Relaxed surfaces of SrSiO3 (C2/c)

Miller indices refer to the conventional cell with roughly a = 12.3 Å, b = 7.1 Å, c = 10.9 Å, beta = 111.6°. A slab's termination, or an adsorbate's site, needn't be the most stable one. Unless it was free, the lattice is the bulk crystal's, which may come from another functional.

A (023) slab (90 O, 30 Si and 30 Sr atoms), relaxed in r2SCAN+rVV10 with the first 79 atoms held:
150
Lattice="12.2802 0 0 2.1481 14.6989 0 0 0 30.275" pbc="T T F"
O 5.166 4.959 12.196
O 1.203 4.769 12.309
O 3.818 2.732 12.385
O 6.467 2.709 12.36
O 9.14 4.857 12.377
O 11.258 0.435 12.592
O 5.347 11.805 12.606
Sr 3.214 13.445 12.643
O 7.284 0.249 12.685
O 13.284 11.867 12.697
Sr 7.223 13.37 12.739
Sr 11.358 13.408 12.691
O 2.941 0.311 12.776
O 9.31 11.681 12.79
O 11.428 7.26 13.006
O 1.822 9.408 13.023
O 4.471 9.384 12.998
O 7.085 7.347 13.073
O 3.122 7.157 13.187
Si 3.599 1.545 13.538
Si 6.685 1.493 13.483
Si 3.146 8.659 13.708
Sr 11.35 4.717 13.949
Sr 3.079 4.817 13.88
Sr 7.214 4.767 13.914
O 9.286 8.479 13.879
O 5.142 1.054 13.95
Si 11.282 0.875 14.121
Si 7.743 8.041 14.346
Si 10.829 7.989 14.291
O 11.306 2.377 14.642
O 0.326 0.126 14.806
O 9.958 0.15 14.831
O 7.343 2.186 14.756
O 3 2.274 14.823
O 7.266 12.551 15.039
O 11.488 9.222 15.053
O 7.144 9.285 15.144
Sr 5.218 10.825 15.138
Sr 9.354 10.862 15.089
O 3.292 12.366 15.131
O 3.17 9.099 15.236
Sr 13.363 10.788 15.186
O 11.229 12.428 15.222
O 10.611 6.802 15.444
O 5.288 4.677 15.452
O 0.945 4.765 15.519
O 7.962 6.825 15.469
O 9.262 4.575 15.633
Si 2.693 13.609 15.929
Si 11.887 13.661 15.984
Si 9.286 6.077 16.154
Sr 9.219 2.234 16.326
O 3.146 5.897 16.325
Sr 5.21 2.134 16.395
Sr 1.074 2.184 16.361
O 13.43 13.171 16.396
Si 7.29 12.991 16.567
Si 4.689 5.406 16.737
Si 1.603 5.458 16.792
O 7.314 14.493 17.088
O 3.351 14.303 17.202
O 8.615 12.242 17.252
O 5.966 12.266 17.277
O 11.288 14.39 17.269
O 5.347 6.64 17.499
Sr 3.214 8.28 17.536
O 13.407 9.969 17.485
O 1.004 6.702 17.59
Sr 7.223 8.205 17.632
Sr 11.358 8.243 17.584
O 9.432 9.783 17.578
O 9.31 6.516 17.683
O 5.089 9.845 17.669
O 11.428 2.095 17.898
O 1.822 4.243 17.915
O 4.471 4.219 17.89
O 7.085 2.182 17.966
O 3.122 1.992 18.079
O 11.313 6.024 7.621
O 11.336 12.33 8.21
O 6.312 13.793 8.818
O 9.136 13.83 8.997
Sr 11.352 10.073 9.125
Si 11.35 6.112 9.15
Si 10.688 13.25 9.303
Si 7.617 13.597 9.676
O 12.647 5.303 9.935
O 11.393 7.595 9.883
Sr 3.398 1.276 9.986
O 10.003 5.456 9.993
O 11.457 14.518 9.987
O 5.14 3.033 10.122
Sr 7.274 1.436 10.206
Sr 11.046 1.445 10.315
O 1.125 2.657 10.417
O 9.136 2.914 10.403
O 7.874 12.182 10.577
O 10.505 12.203 10.621
O 5.365 9.648 10.679
O 9.358 9.858 10.719
O 13.141 9.89 10.702
O 5.343 0.088 10.806
Si 12.859 4.054 10.998
Si 9.772 4.225 11.044
Si 9.191 11.373 11.201
Sr 9.431 7.547 11.346
Sr 13.241 7.369 11.428
O 11.293 3.689 11.517
O 3.161 11.121 11.473
Si 5.14 3.448 11.645
Sr 5.231 7.407 11.587
Si 4.719 10.56 11.781
Si 1.625 10.628 11.868
Si 8.822 11.028 18.383
Si 5.754 11.082 18.432
Sr 5.255 14.334 18.51
Si 3.129 3.497 18.601
Sr 13.306 14.228 18.747
Sr 9.467 14.296 18.722
O 9.309 3.25 18.809
O 7.276 10.558 18.837
Si 13.459 10.342 19.028
Si 10.845 2.739 19.242
Si 7.754 2.841 19.278
O 9.541 11.773 19.584
O 5.039 11.906 19.617
O 2.485 9.514 19.662
O 12.128 9.63 19.682
O 13.605 11.822 19.685
O 11.5 4.064 19.863
O 7.205 4.227 19.903
Sr 9.543 5.513 19.856
Sr 5.083 5.394 20.012
Sr 1.064 5.615 20.007
O 3.16 3.938 20.126
O 3.305 7.053 20.092
O 11.172 7.258 20.241
O 11.39 14.032 20.227
O 10.62 1.515 20.324
O 7.966 1.604 20.36
Si 2.699 8.325 20.865
Si 11.886 8.526 20.955
Si 9.273 0.753 21.066
Sr 11.253 11.722 21.142
Sr 3.409 11.271 21.153
O 13.427 7.919 21.271
O 3.533 9.111 21.952
O 11.265 9.437 22.072
O 9.304 0.611 22.599

A (111) slab (54 O, 18 Si and 18 Sr atoms), relaxed in r2SCAN+rVV10 with the first 44 atoms held:
90
Lattice="7.0961 0 0 0.1121 12.989 0 0 0 31.7131" pbc="T T F"
O 4.685 1.041 12.491
O 2.52 7.294 12.616
O 5.909 10.934 12.794
O 1.189 4.316 12.851
O 0.523 8.959 12.898
Si 2.179 8.792 13.045
Sr 3.624 5.257 13.461
Sr 3.68 11.752 13.461
Si 5.068 1.723 13.878
O 6.724 1.555 14.025
O 6.058 6.198 14.071
O 1.45 12.569 14.128
O 4.727 3.22 14.306
O 2.562 9.473 14.432
Si 0.642 0.692 15.034
Sr 0.136 3.981 15.028
O 4.428 0.738 15.064
Sr 0.132 10.41 15.109
Si 5.712 6.892 15.46
O 4.057 6.771 15.637
O 2.283 4.871 15.793
O 1.398 1.777 15.92
O 6.099 8.381 15.863
O 4.79 11.257 15.851
O 6.832 12.867 16.076
Si 5.177 12.746 16.254
O 6.349 5.91 16.649
Sr 3.661 9.228 16.604
Sr 3.545 2.668 16.685
Si 3.039 5.956 16.679
O 1.231 10.165 17.281
O 6.049 3.429 17.407
O 4.719 0.45 17.642
O 2.343 7.069 17.585
O 4.053 5.093 17.688
Si 5.709 4.926 17.836
Sr 0.057 1.391 18.252
Sr 0.113 7.886 18.252
Si 1.614 10.846 18.668
O 3.27 10.678 18.816
O 2.492 2.332 18.862
O 4.98 8.703 18.919
O 1.273 12.343 19.097
O 6.092 5.607 19.223
O 0.829 6.289 7.899
Sr 0.467 8.573 8.68
O 3.174 5.467 9.164
Si 1.549 5.822 9.223
O 2.493 9.884 9.277
O 4.824 3.286 9.476
Si 4.193 4.56 10.148
O 0.896 4.631 10.199
O 1.468 7.169 10.165
Sr 3.539 1.497 10.418
Sr 3.766 7.785 10.449
Si 2.227 10.717 10.605
O 5.945 8.807 10.872
O 0.57 10.754 10.881
O 2.692 12.221 10.903
O 4.971 5.675 11.034
O 1.256 2.114 11.17
O 3.155 3.875 11.306
Si 1.508 3.678 11.408
Sr 0.168 0.145 11.903
O 2.831 9.804 11.88
Si 6.65 9.855 11.857
Sr 7.114 6.454 11.953
Sr 3.581 6.659 19.739
O 1.005 9.809 19.814
Si 4.297 9.837 19.849
Sr 3.712 0.027 19.913
Si 2.225 2.999 20.272
O 0.571 2.958 20.442
O 5.815 1.128 20.648
O 1.313 7.339 20.594
O 5.169 10.945 20.555
O 2.643 4.497 20.766
O 3.282 8.966 20.858
Si 1.617 8.874 21.073
Sr 0.247 5.309 21.191
O 2.819 2.01 21.438
Si 6.639 2.167 21.523
Sr 0.17 11.647 21.536
O 2.441 12.525 22.061
O 5.944 3.441 22.248
O 0.98 9.439 22.378
O 0.498 1.346 22.572
Si 2.13 0.985 22.652
Sr 3.797 3.481 23.102
O 2.802 1.619 23.94

A (311) slab (72 O, 24 Si and 24 Sr atoms), relaxed in r2SCAN+rVV10:
120
Lattice="12.3119 0 0 4.1756 12.3 0 0 0 26.8728" pbc="T T F"
O 5.648 2.163 7.851
O 13.119 2.934 7.876
O 4.892 7.009 7.919
O 7.74 3.74 7.955
O 13.358 7.221 8.018
O 3.065 1.397 8.21
Si 7.238 2.286 8.151
O 9.22 9.534 8.638
O 8.001 1.035 8.657
Si 1.497 1.832 8.746
Si 4.527 1.529 8.896
O 5.266 9.572 8.917
Sr 13.367 5.118 9.046
Sr 11.265 11.004 9.029
Sr 5.312 5.117 9.132
Si 4.715 8.056 9.101
O 13.317 9.795 9.067
Sr 7.1 11.005 9.056
O 0.852 0.427 9.215
Sr 9.287 5.087 9.199
Si 13.726 8.216 9.202
Sr 15.571 10.878 9.177
O 5.024 0.165 9.522
O 3.094 8.37 9.472
Si 9.232 8.777 10.023
O 4.468 2.697 10.063
O 1.842 2.601 10.222
O 9.234 7.188 10.229
O 11.398 4.688 10.549
O 5.243 7.302 10.471
O 3.146 4.871 10.585
O 13.295 7.458 10.597
O 7.173 4.813 10.676
Si 3.148 3.31 10.925
O 7.929 9.346 10.899
O 10.557 9.334 10.878
O 9.261 3.396 11.227
O 15.326 11.542 11.527
O 11.457 11.669 11.643
Si 10.814 3.787 11.73
O 7.086 11.69 11.681
Si 7.735 3.826 11.792
Sr 3.113 7.12 11.836
Sr 1.009 0.884 11.879
Sr 9.12 0.862 12.013
Sr 7.105 7.124 11.991
Sr 11.436 7.131 12.003
Sr 5.126 0.933 12.074
Si 7.735 10.337 12.226
Si 10.807 10.316 12.199
O 11.427 2.43 12.305
O 7.058 2.465 12.254
O 3.232 2.686 12.386
O 9.279 10.716 12.736
Si 15.391 10.796 12.944
O 10.619 4.774 13.056
O 7.986 4.733 13.153
O 15.426 9.229 13.174
O 7.093 9.415 13.344
O 11.469 9.406 13.31
O 5.303 6.757 13.529
O 13.239 6.766 13.563
O 9.282 6.943 13.699
O 4.411 11.439 13.719
O 14.089 11.398 13.816
Si 9.317 5.376 13.929
O 3.118 5.457 14.137
O 4.989 1.187 14.487
O 1.163 1.407 14.619
O 9.106 1.442 14.568
Si 4.662 5.835 14.646
Si 13.902 5.856 14.674
Sr 3.095 2.939 14.799
Sr 11.412 3.01 14.86
Sr 5.291 9.048 14.882
Sr 13.272 9.042 14.869
Sr 7.212 2.988 14.994
Sr 9.283 9.052 15.036
Si 0.486 0.046 15.081
Si 9.719 0.085 15.142
O 5.31 4.482 15.192
O 13.251 4.503 15.23
O 9.382 4.63 15.346
O 11.271 0.476 15.646
Si 5.073 0.562 15.948
O 4.467 6.827 15.973
O 14.151 6.838 15.995
O 5.223 11.36 16.197
O 11.413 8.714 16.276
O 9.251 11.301 16.287
O 13.31 11.484 16.324
O 7.153 8.87 16.401
O 3.162 8.984 16.644
O 6.379 1.271 16.651
O 3.753 1.175 16.81
Si 3.164 7.396 16.85
O 3.197 3.707 17.351
O 9.302 7.803 17.401
O 7.369 3.445 17.657
Sr 9.137 5.294 17.696
Si 10.982 7.956 17.671
Sr 7.084 11.056 17.741
Sr 15.421 11.085 17.673
Sr 5.296 5.168 17.817
Sr 13.443 5.169 17.844
O 11.391 6.377 17.806
Si 7.682 8.116 17.772
Sr 11.341 11.054 17.826
Si 3.694 2.343 17.977
O 7.131 6.6 17.956
Si 6.723 2.04 18.127
O 12.532 2.838 18.216
O 3.176 6.638 18.235
Si 0.983 1.586 18.722
O 5.156 2.476 18.663
O 0.481 0.132 18.918
O 11.35 8.951 18.855
O 7.414 0.939 18.997
O 2.573 1.71 19.022
O 7.504 9.164 18.954
